Relaxed structures from a DFT study of a vacancy of O at the 180° domain wall on (11-20) in R3c LiNbO3

They can include metastable forms and reference structures, such as a clean host or a free molecule. Learned potentials proposed many of the starting structures, and made any amorphous part.

The defect with the wall at one place (Li44Nb44O131, charge +2), relaxed in r2SCAN+rVV10:
219
Lattice="9.2254 2.9541 0 -9.2254 5.9081 0 4.6119 1.4767 28.1051" pbc="T T T"
O -1.553 2.247 0.283
O 3.074 4.881 0.329
O -6.163 5.198 0.287
O -1.539 7.838 0.328
O 3.166 2.031 0.626
O -1.449 4.986 0.623
Nb -2.798 3.514 1.314
Nb 4.113 3.519 1.265
Li 0.209 3.568 1.326
Li 7.079 3.565 1.306
Nb -7.412 6.47 1.314
Li -4.404 6.521 1.327
Nb -0.501 6.475 1.26
Li 2.463 6.519 1.306
O 5.484 4.975 1.948
O 0.871 7.93 1.947
O 5.474 2.27 2.203
O 0.86 5.223 2.202
O 0.884 1.922 2.26
O -3.73 4.875 2.26
O -1.414 3.384 2.821
O -6.028 6.338 2.822
O 3.189 3.743 2.92
O -1.423 6.698 2.919
O 7.8 3.499 3.166
O 3.187 6.452 3.166
Nb -0.517 2.03 3.835
Li 2.498 2.068 3.825
Nb -5.13 4.983 3.834
Li -2.114 5.023 3.825
Nb 1.783 4.991 3.844
Li 4.773 4.984 3.841
Nb -2.827 7.943 3.846
Li 0.16 7.938 3.84
O 0.885 3.485 4.5
O -3.728 6.439 4.5
O 0.886 0.773 4.739
O -3.727 3.727 4.739
O 5.517 3.389 4.831
O 0.904 6.344 4.831
O 3.21 4.866 5.387
O -1.402 7.819 5.388
O -1.421 2.249 5.48
O -6.033 5.203 5.48
O 3.191 2.007 5.718
O -1.421 4.96 5.719
Nb -2.825 3.506 6.387
Li 0.191 3.546 6.398
Nb 4.089 3.512 6.376
Li 7.079 3.505 6.38
Nb -7.437 6.46 6.386
Li -4.424 6.498 6.396
Nb -0.521 6.464 6.378
Li 2.465 6.458 6.381
O 5.492 4.973 7.053
O 0.879 7.929 7.053
O 5.495 2.263 7.298
O 0.883 5.22 7.3
O 0.891 1.905 7.398
O -3.722 4.859 7.399
O -1.424 3.394 7.959
O 3.165 3.742 8.014
O -6.037 6.35 7.959
O -1.447 6.696 8.017
O 7.789 3.493 8.27
O 3.176 6.45 8.27
Nb -0.494 2.032 8.907
Li 2.512 2.085 8.894
Nb -5.108 4.987 8.908
Li -2.1 5.038 8.895
Li 4.769 5.039 8.916
Li 0.158 7.993 8.915
Nb 1.806 4.994 8.963
Nb -2.81 7.946 8.956
O 0.857 3.505 9.594
O -3.756 6.46 9.596
O 5.381 3.401 9.888
O 9.978 3.719 9.935
O 0.766 6.356 9.891
O 5.364 6.673 9.935
O 3.085 4.833 10.524
O -1.528 7.788 10.529
O 7.702 5.16 10.564
O 3.088 8.112 10.566
O 2.985 2.096 10.857
O -1.63 5.053 10.858
Nb -2.585 3.55 11.441
Nb -7.198 6.504 11.443
Li 1.335 3.531 11.531
Li 8.287 3.518 11.519
Nb 4.334 3.591 11.503
Li -3.279 6.493 11.539
Li 3.677 6.467 11.518
Nb -0.289 6.554 11.501
O 5.266 5.077 12.184
O 0.655 8.029 12.186
O 0.68 1.881 12.442
O -3.931 4.839 12.442
O 5.246 2.225 12.505
O 0.632 5.173 12.498
O 2.936 3.704 13.046
O -1.671 6.664 13.059
O -1.684 3.344 13.159
O -6.296 6.295 13.164
O 7.565 3.6 13.404
O 2.952 6.55 13.407
Li 3.623 2.073 14.03
Li -0.999 5.024 14.031
Nb 2.017 5.05 14.003
Nb 8.943 5.094 14.025
Nb -2.58 8.008 14.033
Nb 4.338 8.055 14.025
Li 5.947 5.094 14.06
Li 1.339 8.049 14.06
O 0.602 3.635 14.725
O -4.001 6.586 14.735
O 5.247 3.394 14.996
O 0.635 6.356 14.989
O 9.818 3.747 15.098
O 5.178 6.688 15.095
O 7.511 5.212 15.636
O 2.896 8.149 15.641
O 2.903 4.801 15.687
O -1.712 7.816 15.712
O -1.711 5.113 15.94
O 2.931 2.126 15.953
Li 3.588 6.457 16.4
Li 8.277 3.588 16.501
Li 1.311 3.631 16.586
Nb 4.316 3.596 16.597
Li -3.322 6.561 16.649
Nb -0.3 6.555 16.59
Nb 6.62 6.554 16.576
Nb 2.013 9.491 16.581
O 5.18 5.106 17.305
O 0.576 8.077 17.297
O 9.866 4.931 17.56
O 0.505 5.197 17.625
O 5.216 7.891 17.565
O 5.144 2.221 17.681
O 2.825 3.741 18.161
O -1.813 6.71 18.19
O 7.488 6.368 18.265
O 2.833 6.497 18.309
O 2.946 9.324 18.286
O 7.564 3.705 18.375
Nb 4.01 7.732 18.976
Li 3.488 2.204 19.114
Nb 6.674 2.284 19.072
Li -1.16 5.129 19.124
Nb 8.916 5.111 19.146
Nb 1.877 4.948 19.222
Li 5.901 5.187 19.183
Li 1.074 8.076 19.183
O 0.572 3.659 19.93
O 0.589 6.392 20.047
O 5.158 3.237 20.057
O 9.749 3.761 20.145
O 5.149 6.78 20.133
O 2.937 4.93 20.743
O 7.431 5.211 20.677
O 2.932 8.22 20.669
O -1.795 7.816 20.754
O 2.862 2.174 21.023
O -1.761 5.15 21.03
Li 8.205 3.619 21.704
Nb 11.23 3.612 21.735
Nb -0.302 6.546 21.72
Li 3.648 6.59 21.725
Nb 6.614 6.567 21.722
Li 1.293 3.56 21.828
Nb 4.301 3.565 21.762
Li -3.168 6.527 21.959
O 5.211 5.1 22.33
O 0.597 8.073 22.343
O 9.815 4.852 22.619
O 5.203 7.817 22.627
O 5.203 2.236 22.699
O 0.585 5.213 22.673
O 2.882 3.74 23.223
O 7.539 6.362 23.332
O -1.712 6.712 23.26
O 2.923 9.318 23.342
O 7.521 3.645 23.59
O 2.914 6.594 23.586
Li 3.641 2.147 24.277
Nb 6.649 2.159 24.32
Li 5.923 5.042 24.283
Li -0.972 5.106 24.264
Nb 2.021 5.111 24.295
Nb 8.94 5.067 24.3
Li 1.301 7.994 24.285
Nb 4.331 8.023 24.313
O 0.641 3.611 24.915
O -3.968 6.564 24.932
O 5.232 3.357 25.162
O 0.624 6.305 25.161
O 9.854 3.72 25.267
O 5.243 6.671 25.267
O 7.549 5.184 25.821
O 2.934 8.135 25.821
O 2.984 4.843 25.873
O -1.62 7.81 25.901
O 12.184 5.084 26.142
O 7.572 8.04 26.141
Li 1.368 3.52 26.801
Li 8.263 3.552 26.794
Nb 11.245 3.603 26.823
Li -3.244 6.472 26.814
Li 3.639 6.494 26.787
Nb 6.636 6.556 26.824
Nb 4.333 3.556 26.884
Nb -0.278 6.508 26.888
O 5.287 5.061 27.465
O 0.681 8.01 27.469
O 5.397 2.212 27.76
O 10 4.837 27.793
O 0.786 5.162 27.759
O 5.39 7.793 27.797

The defect with the wall at one place (Li44Nb44O131, charge +2), relaxed in r2SCAN+rVV10:
219
Lattice="9.2254 2.9541 0 -9.2254 5.9081 0 4.6119 1.4767 28.1051" pbc="T T T"
O -1.586 2.284 0.308
O 3.023 4.911 0.347
O -6.198 5.237 0.313
O -1.59 7.867 0.349
O 3.129 2.063 0.64
O -1.486 5.021 0.64
Nb 4.085 3.565 1.225
Nb -0.528 6.52 1.226
Nb -2.834 3.524 1.286
Li 0.165 3.585 1.314
Li 7.05 3.603 1.302
Nb -7.437 6.47 1.283
Li -4.446 6.53 1.321
Li 2.438 6.553 1.303
O 5.459 4.994 1.967
O 0.844 7.95 1.969
O 5.43 2.277 2.224
O 0.82 5.236 2.225
O 0.867 1.944 2.281
O -3.747 4.892 2.289
O -1.437 3.413 2.83
O -6.054 6.362 2.843
O 3.183 3.773 2.942
O -1.43 6.73 2.946
O 7.773 3.522 3.189
O 3.159 6.471 3.187
Nb -0.518 2.066 3.786
Li 2.5 2.091 3.813
Nb -5.145 5.016 3.815
Li -2.124 5.043 3.812
Nb 1.782 4.975 3.809
Li 4.776 4.977 3.844
Nb -2.839 7.924 3.809
Li 0.16 7.931 3.843
O 0.897 3.481 4.509
O -3.725 6.439 4.518
O 0.864 0.76 4.773
O -3.748 3.722 4.779
O 5.547 3.384 4.877
O 0.907 6.324 4.881
O 3.214 4.859 5.419
O -1.397 7.829 5.424
O -1.403 2.315 5.471
O -6.013 5.209 5.495
O 3.21 2.004 5.723
O -1.432 4.991 5.736
Li 7.135 3.613 6.185
Li 2.451 6.481 6.284
Nb -2.817 3.521 6.381
Li 0.189 3.484 6.37
Nb 4.105 3.517 6.359
Nb -7.426 6.469 6.373
Li -4.405 6.463 6.432
Nb -0.513 6.488 6.364
O 5.545 4.965 7.088
O 0.923 7.902 7.08
O 5.512 2.181 7.346
O 0.859 5.139 7.344
O 0.994 1.918 7.41
O -3.646 4.896 7.464
O -1.327 3.376 7.945
O 3.238 3.704 8.047
O -5.913 6.315 7.975
O 7.893 3.574 8.093
O -1.445 6.654 8.07
O 3.16 6.366 8.159
Nb 6.716 2.338 8.759
Li 2.659 1.989 8.909
Nb -5.175 4.833 8.856
Li -1.99 4.913 8.9
Nb 1.809 4.961 8.931
Nb -0.377 2.169 9.005
Li 4.82 4.879 8.965
Li 0.425 7.903 8.967
O 0.928 3.457 9.714
O 10.136 3.678 9.832
O 5.567 6.835 9.841
O 5.576 3.288 9.916
O 0.975 6.309 9.929
O 3.294 4.858 10.46
O 7.788 5.141 10.527
O -1.433 7.758 10.454
O 3.294 8.161 10.538
O 3.261 1.965 10.815
O -1.362 4.942 10.807
Nb 4.11 3.501 11.507
Li 7.078 3.478 11.509
Nb -0.506 6.458 11.52
Li 2.523 6.45 11.49
Nb 6.424 6.504 11.545
Nb 1.801 9.432 11.504
Li 0.206 3.555 11.612
Li -4.558 6.497 11.743
O 5.513 4.97 12.113
O 0.902 7.905 12.128
O 5.521 2.254 12.412
O 0.909 5.218 12.404
O 0.914 1.902 12.458
O -3.704 4.879 12.484
O -1.383 3.376 13.007
O -6.015 6.312 13.045
O 3.185 3.707 13.116
O -1.425 6.66 13.127
O 7.81 3.475 13.371
O 3.203 6.424 13.376
Li 2.47 2.009 14.048
Nb 6.394 2.048 14.098
Li -2.144 4.97 14.062
Nb 1.784 5.003 14.085
Li 4.801 5.029 14.067
Nb 8.703 4.959 14.08
Nb 4.075 7.911 14.105
Li 0.199 7.984 14.069
O 0.858 3.505 14.7
O -3.759 6.461 14.716
O 10.1 3.765 14.946
O 5.492 6.713 14.947
O 5.481 3.4 15.052
O 0.87 6.35 15.052
O 3.175 4.885 15.606
O -1.436 7.843 15.606
O 7.74 5.227 15.658
O 3.119 8.168 15.685
O 3.151 2.03 15.926
O -1.461 4.987 15.926
Nb 4.089 3.513 16.607
Li 0.131 3.595 16.586
Li 7.087 3.576 16.572
Nb -0.52 6.466 16.606
Li 2.462 6.518 16.579
Li -4.482 6.551 16.599
Nb 11.001 3.562 16.673
Nb 6.39 6.514 16.67
O 5.437 5.01 17.251
O 0.818 7.969 17.254
O 9.938 4.907 17.544
O 5.327 7.858 17.545
O 5.334 2.277 17.581
O 0.724 5.233 17.578
O 3.038 3.712 18.219
O 7.665 6.347 18.172
O -1.574 6.664 18.217
O 3.049 9.304 18.177
O 7.56 3.607 18.514
O 2.945 6.562 18.516
Nb 6.614 2.117 19.149
Li 3.649 2.074 19.196
Li -0.966 5.028 19.196
Li 5.902 5.025 19.216
Nb 2 5.072 19.154
Nb 8.909 5.078 19.204
Li 1.289 7.98 19.217
Nb 4.297 8.031 19.204
O 0.628 3.618 19.838
O -3.984 6.571 19.837
O 5.251 3.369 20.092
O 9.841 3.718 20.149
O 0.637 6.323 20.092
O 5.228 6.67 20.149
O 7.526 5.209 20.71
O 2.914 8.163 20.712
O 2.922 4.85 20.81
O -1.691 7.804 20.809
O 2.924 2.141 21.056
O -1.689 5.095 21.056
Li 1.338 3.608 21.73
Nb 4.329 3.602 21.733
Li 8.226 3.57 21.714
Nb 11.242 3.609 21.724
Li 3.614 6.525 21.715
Li -3.273 6.563 21.729
Nb -0.286 6.557 21.734
Nb 6.628 6.563 21.724
O 5.226 5.108 22.39
O 0.613 8.063 22.389
O 9.838 4.866 22.628
O 5.225 7.82 22.628
O 5.208 2.249 22.72
O 0.595 5.204 22.72
O 2.902 3.727 23.277
O -1.712 6.682 23.277
O 7.532 6.345 23.369
O 2.919 9.299 23.369
O 7.532 3.633 23.609
O 2.92 6.587 23.608
Li 3.646 2.133 24.271
Nb 6.633 2.128 24.266
Li 5.92 5.047 24.287
Li -0.968 5.087 24.27
Nb 2.022 5.08 24.264
Nb 8.936 5.087 24.276
Li 1.309 8.003 24.285
Nb 4.323 8.04 24.276
O 0.619 3.619 24.941
O -3.994 6.573 24.942
O 5.227 3.373 25.188
O 0.615 6.33 25.187
O 9.833 3.733 25.287
O 5.221 6.687 25.286
O 7.535 5.198 25.848
O 2.922 8.151 25.848
O 2.946 4.851 25.904
O -1.668 7.805 25.906
O 12.16 5.097 26.159
O 7.547 8.053 26.159
Li 1.342 3.554 26.804
Li 8.21 3.554 26.783
Nb 11.218 3.605 26.797
Li -3.273 6.507 26.803
Li 3.597 6.507 26.784
Nb -0.305 6.553 26.844
Nb 6.605 6.56 26.797
Nb 4.305 3.598 26.85
O 5.254 5.089 27.482
O 0.641 8.041 27.484
O 5.345 2.237 27.779
O 9.972 4.874 27.823
O 0.73 5.192 27.776
O 5.358 7.829 27.823

The defect with the wall at one place (Li44Nb44O131, charge +2), relaxed in r2SCAN+rVV10:
219
Lattice="9.2254 2.9541 0 -9.2254 5.9081 0 4.6119 1.4767 28.1051" pbc="T T T"
O -1.585 2.281 0.304
O 3.027 4.911 0.344
O -6.197 5.235 0.306
O -1.584 7.863 0.344
O 3.123 2.061 0.634
O -1.488 5.013 0.636
Nb 4.081 3.557 1.229
Nb -0.529 6.509 1.233
Nb -2.83 3.517 1.288
Li 0.171 3.579 1.317
Li 7.043 3.595 1.293
Nb -7.441 6.471 1.285
Li -4.442 6.532 1.316
Li 2.43 6.548 1.296
O 5.453 4.993 1.961
O 0.842 7.948 1.961
O 5.427 2.278 2.214
O 0.816 5.234 2.218
O 0.855 1.937 2.28
O -3.757 4.892 2.28
O -1.447 3.407 2.837
O -6.06 6.364 2.837
O 3.17 3.773 2.933
O -1.442 6.73 2.935
O 7.763 3.521 3.173
O 3.15 6.476 3.174
Nb -0.534 2.054 3.798
Li 2.48 2.093 3.81
Nb -5.15 5.012 3.802
Li -2.136 5.05 3.803
Nb 1.768 4.984 3.82
Li 4.747 4.981 3.829
Nb -2.851 7.941 3.814
Li 0.14 7.938 3.826
O 0.874 3.489 4.509
O -3.74 6.445 4.509
O -3.758 3.721 4.749
O 0.856 0.767 4.754
O 5.505 3.394 4.848
O 0.892 6.347 4.85
O 3.195 4.876 5.405
O -1.421 7.838 5.405
O -1.42 2.269 5.493
O -6.033 5.22 5.493
O 3.175 2.014 5.73
O -1.445 4.976 5.722
Nb -2.826 3.487 6.348
Nb -0.531 6.487 6.339
Li 0.179 3.528 6.371
Nb 4.09 3.522 6.351
Li 7.072 3.519 6.377
Nb -7.441 6.443 6.361
Li -4.426 6.495 6.381
Li 2.468 6.478 6.363
O 5.498 4.971 7.064
O 0.886 7.916 7.064
O 5.489 2.258 7.322
O 0.867 5.189 7.306
O 0.893 1.895 7.412
O -3.719 4.85 7.413
O -1.425 3.407 7.971
O 3.184 3.747 8.028
O -6.04 6.35 7.979
O -1.431 6.697 8.024
O 7.788 3.5 8.287
O 3.165 6.445 8.294
Nb -0.491 2.055 8.875
Li 2.532 2.092 8.889
Nb -5.086 4.997 8.873
Li -2.077 5.045 8.88
Nb 1.802 4.973 8.912
Li 4.786 4.997 8.916
Nb -2.79 7.916 8.945
Li 0.168 7.968 8.919
O 0.876 3.486 9.599
O -3.742 6.438 9.611
O 5.408 3.36 9.945
O 0.791 6.325 9.922
O 9.975 3.705 9.976
O 5.329 6.64 9.979
O 3.107 4.766 10.542
O -1.5 7.78 10.528
O 7.716 5.174 10.563
O 3.098 8.107 10.569
O 3.011 2.064 10.871
O -1.638 5.048 10.854
Li 3.688 6.404 11.325
Nb -2.581 3.545 11.435
Li 8.357 3.523 11.408
Nb -7.194 6.479 11.419
Li 1.332 3.552 11.521
Nb 4.321 3.588 11.504
Nb -0.287 6.54 11.503
Li -3.322 6.48 11.586
O 5.272 5.043 12.224
O 0.666 8.021 12.206
O 0.726 1.91 12.477
O -3.931 4.855 12.475
O 0.559 5.142 12.522
O 5.184 2.15 12.618
O 2.879 3.708 13.051
O -1.737 6.685 13.055
O -1.681 3.354 13.165
O -6.23 6.313 13.193
O 2.898 6.451 13.195
O 7.629 3.653 13.257
Nb 6.695 2.261 13.938
Nb 4.038 7.721 13.858
Li 3.498 2.142 13.985
Li -1.14 5.077 14.006
Nb 8.944 5.099 14.025
Nb 1.897 4.928 14.098
Li 5.941 5.184 14.089
Li 1.137 8.081 14.089
O 0.615 3.63 14.825
O 0.631 6.376 14.938
O 5.224 3.278 14.956
O 5.175 6.778 15.049
O 9.763 3.74 15.058
O 2.947 4.905 15.639
O 7.46 5.19 15.581
O -1.809 7.757 15.64
O 2.938 8.181 15.573
O 2.906 2.15 15.907
O -1.724 5.124 15.92
Nb 4.326 3.568 16.626
Li 8.217 3.596 16.592
Nb -0.287 6.538 16.593
Nb 6.631 6.549 16.601
Li 3.657 6.571 16.617
Nb 2.019 9.503 16.604
Li 1.313 3.566 16.712
Li -3.149 6.536 16.834
O 5.211 5.105 17.229
O 0.586 8.07 17.232
O 9.837 4.863 17.513
O 5.223 7.834 17.522
O 5.21 2.242 17.593
O 0.59 5.214 17.569
O 2.892 3.742 18.128
O 7.526 6.358 18.233
O -1.704 6.711 18.165
O 2.906 9.309 18.233
O 7.516 3.649 18.492
O 2.907 6.599 18.488
Li 3.619 2.122 19.17
Nb 6.649 2.144 19.201
Li -0.991 5.08 19.163
Nb 2.029 5.091 19.174
Li 5.936 5.069 19.162
Nb 8.952 5.065 19.173
Li 1.312 8.02 19.16
Nb 4.341 8.021 19.185
O 0.612 3.637 19.806
O -4.001 6.592 19.823
O 5.211 3.396 20.056
O 0.602 6.344 20.055
O 9.832 3.729 20.151
O 5.221 6.681 20.151
O 7.529 5.213 20.722
O 2.913 8.165 20.722
O 2.928 4.883 20.791
O -1.681 7.848 20.818
O 2.907 2.161 21.053
O -1.705 5.117 21.054
Li 1.333 3.573 21.723
Nb 4.342 3.585 21.735
Li 8.264 3.601 21.732
Li -3.279 6.525 21.734
Nb -0.266 6.537 21.733
Li 3.646 6.547 21.726
Nb 6.653 6.548 21.725
Nb 2.037 9.502 21.725
O 5.231 5.105 22.378
O 0.623 8.056 22.38
O 9.832 4.859 22.63
O 5.219 7.814 22.629
O 5.224 2.241 22.697
O 0.612 5.192 22.697
O 2.913 3.737 23.262
O -1.696 6.688 23.267
O 7.541 6.356 23.373
O 2.929 9.31 23.373
O 7.531 3.638 23.609
O 2.918 6.591 23.607
Li 3.647 2.135 24.277
Li 5.924 5.043 24.287
Li -0.967 5.089 24.277
Nb 2.032 5.081 24.271
Nb 8.945 5.081 24.28
Nb -2.579 8.034 24.271
Li 1.312 7.998 24.288
Nb 4.332 8.036 24.278
O 0.632 3.619 24.935
O -3.981 6.573 24.934
O 5.227 3.366 25.179
O 0.615 6.32 25.178
O 9.837 3.728 25.285
O 5.224 6.682 25.284
O 7.54 5.198 25.846
O 2.926 8.151 25.845
O 2.958 4.853 25.9
O -1.655 7.807 25.901
O 12.16 5.099 26.156
O 7.548 8.054 26.156
Li 1.344 3.543 26.805
Nb 4.313 3.59 26.85
Li 8.226 3.556 26.784
Nb 11.226 3.603 26.802
Li -3.27 6.497 26.804
Nb -0.299 6.543 26.849
Li 3.612 6.51 26.785
Nb 6.61 6.558 26.8
O 5.259 5.081 27.48
O 0.647 8.034 27.48
O 5.348 2.23 27.771
O 9.97 4.867 27.817
O 0.735 5.184 27.771
O 5.357 7.821 27.817

The defect with the wall at one place (Li44Nb44O131, charge +2), relaxed in r2SCAN+rVV10:
219
Lattice="9.2254 2.9541 0 -9.2254 5.9081 0 4.6119 1.4767 28.1051" pbc="T T T"
O -1.575 2.274 0.3
O 3.034 4.909 0.347
O -6.186 5.228 0.299
O -1.578 7.863 0.347
O 3.13 2.058 0.635
O -1.483 5.012 0.635
Nb 4.085 3.555 1.235
Nb -0.528 6.508 1.239
Nb 1.784 0.573 1.298
Nb -2.827 3.524 1.298
Li 0.166 3.574 1.321
Li 7.051 3.597 1.298
Li -4.447 6.529 1.319
Li 2.436 6.552 1.297
O 5.459 4.989 1.959
O 0.848 7.943 1.958
O 5.426 2.278 2.219
O 0.814 5.232 2.22
O 0.856 1.934 2.272
O -3.757 4.89 2.273
O -1.443 3.409 2.831
O -6.056 6.365 2.832
O 3.17 3.778 2.938
O -1.442 6.732 2.939
O 7.758 3.519 3.178
O 3.143 6.476 3.178
Nb 6.369 2.039 3.822
Nb -0.548 2.055 3.821
Li 2.477 2.094 3.814
Nb -5.159 5.011 3.817
Li -2.137 5.048 3.806
Nb 1.761 4.989 3.821
Li 4.755 4.988 3.826
Li 0.143 7.946 3.822
O 0.871 3.492 4.507
O -3.744 6.448 4.51
O 0.853 0.772 4.747
O -3.764 3.724 4.738
O 5.49 3.393 4.859
O 0.876 6.348 4.857
O 3.178 4.891 5.423
O -1.436 7.851 5.422
O -1.431 2.28 5.483
O -6.044 5.232 5.484
O 3.17 2.029 5.739
O -1.452 4.99 5.727
Nb -0.541 6.503 6.346
Nb 1.758 0.57 6.376
Nb -2.866 3.537 6.371
Li 0.139 3.529 6.368
Nb 4.073 3.546 6.359
Li 7.064 3.564 6.377
Li -4.47 6.485 6.388
Li 2.463 6.514 6.369
O 5.497 4.976 7.064
O 0.881 7.924 7.068
O 5.478 2.253 7.333
O 0.857 5.19 7.31
O 0.885 1.921 7.395
O -3.738 4.872 7.398
O -1.425 3.414 7.947
O -6.04 6.35 7.967
O 3.199 3.742 8.062
O -1.423 6.69 8.054
O 7.787 3.51 8.296
O 3.168 6.451 8.301
Nb -0.539 2.076 8.899
Li 2.477 2.053 8.932
Nb -5.158 5.011 8.938
Li -2.16 4.993 8.927
Nb 1.779 4.965 8.901
Li 4.808 5.012 8.936
Nb -2.811 7.898 8.92
Li 0.188 7.963 8.954
O 0.884 3.487 9.621
O -3.741 6.444 9.631
O 10.099 3.74 9.893
O 5.472 6.688 9.887
O 5.534 3.369 10.016
O 0.897 6.323 9.978
O 3.196 4.864 10.532
O -1.405 7.842 10.514
O 7.783 5.267 10.572
O 3.164 8.18 10.608
O -1.475 4.997 10.827
O 3.186 2.022 10.853
Li 7.186 3.602 11.297
Li 2.417 6.49 11.338
Nb 4.139 3.535 11.433
Li 0.138 3.542 11.47
Nb 11.021 3.542 11.502
Li -4.444 6.501 11.53
Nb -0.5 6.465 11.452
Nb 6.405 6.485 11.519
O 5.468 4.991 12.207
O 0.859 7.962 12.173
O 0.81 1.948 12.497
O -3.814 4.9 12.507
O 0.687 5.187 12.516
O 5.3 2.162 12.61
O -1.486 3.385 13.071
O 3.041 3.703 13.097
O -6.048 6.338 13.143
O -1.567 6.68 13.108
O 7.667 3.627 13.241
O 2.933 6.43 13.219
Nb 6.714 2.241 13.924
Nb 4.027 7.716 13.88
Li 3.599 2.13 14.011
Li -1.07 5.065 14.044
Nb 1.899 4.873 14.062
Nb 8.899 5.088 14.074
Li 1.032 7.979 14.104
Li 5.81 5.068 14.171
O 0.658 3.587 14.837
O 5.269 3.26 14.977
O 9.787 3.695 15.038
O 0.661 6.315 14.974
O 5.211 6.758 15.031
O 7.475 5.183 15.54
O 2.958 8.161 15.541
O 2.972 4.886 15.636
O -1.797 7.717 15.653
O 2.934 2.124 15.897
O -1.697 5.096 15.914
Nb 4.322 3.57 16.632
Li 8.203 3.56 16.598
Nb -0.279 6.526 16.608
Li 3.636 6.538 16.607
Nb 6.622 6.567 16.611
Nb 2.018 9.502 16.59
Li 1.332 3.576 16.723
Li -3.146 6.556 16.834
O 5.235 5.093 17.226
O 0.602 8.056 17.234
O 9.853 4.847 17.498
O 5.241 7.819 17.507
O 5.208 2.238 17.604
O 0.587 5.194 17.59
O 2.897 3.73 18.129
O 7.543 6.339 18.217
O -1.703 6.693 18.173
O 2.918 9.286 18.21
O 7.527 3.635 18.487
O 2.919 6.583 18.481
Li 3.632 2.113 19.165
Nb 6.652 2.135 19.203
Nb 8.964 5.048 19.173
Li -0.976 5.071 19.166
Nb 2.031 5.085 19.181
Li 5.949 5.051 19.168
Li 1.323 8.008 19.159
Nb 4.342 8.007 19.189
O 0.623 3.616 19.808
O -3.996 6.575 19.819
O 5.219 3.384 20.06
O 9.844 3.714 20.141
O 0.612 6.331 20.058
O 5.232 6.669 20.138
O 7.54 5.206 20.712
O 2.923 8.156 20.711
O 2.936 4.876 20.792
O -1.675 7.84 20.817
O 2.914 2.149 21.048
O -1.698 5.107 21.05
Li 1.34 3.563 21.732
Nb 4.346 3.575 21.742
Li 8.268 3.593 21.735
Li -3.271 6.515 21.741
Nb -0.263 6.527 21.741
Li 3.651 6.539 21.732
Nb 6.663 6.539 21.728
Nb 2.045 9.496 21.73
O 5.243 5.096 22.374
O 0.634 8.046 22.377
O 9.839 4.843 22.626
O 5.227 7.799 22.625
O 5.229 2.23 22.697
O 0.617 5.182 22.696
O 2.918 3.731 23.259
O -1.691 6.682 23.264
O 7.555 6.35 23.368
O 2.943 9.304 23.368
O 7.537 3.631 23.607
O 2.924 6.585 23.607
Li 3.656 2.135 24.282
Li 5.929 5.03 24.292
Li -0.957 5.088 24.283
Nb 2.037 5.08 24.28
Nb 8.953 5.071 24.285
Nb -2.573 8.031 24.28
Li 1.316 7.983 24.294
Nb 4.342 8.025 24.282
O 0.644 3.605 24.935
O -3.969 6.56 24.935
O 5.234 3.352 25.178
O 0.621 6.305 25.178
O 9.846 3.717 25.283
O 5.233 6.671 25.282
O 7.549 5.192 25.844
O 2.936 8.146 25.843
O 2.971 4.847 25.897
O -1.641 7.802 25.898
O 12.167 5.092 26.156
O 7.554 8.046 26.156
Li 1.355 3.534 26.812
Li 8.233 3.551 26.79
Nb 11.232 3.597 26.805
Li -3.259 6.488 26.812
Li 3.62 6.505 26.79
Nb 6.616 6.553 26.805
Nb 4.32 3.579 26.862
Nb -0.294 6.533 26.865
O 5.27 5.073 27.481
O 0.657 8.027 27.48
O 5.36 2.22 27.768
O 9.973 4.858 27.817
O 0.748 5.174 27.769
O 5.361 7.811 27.816
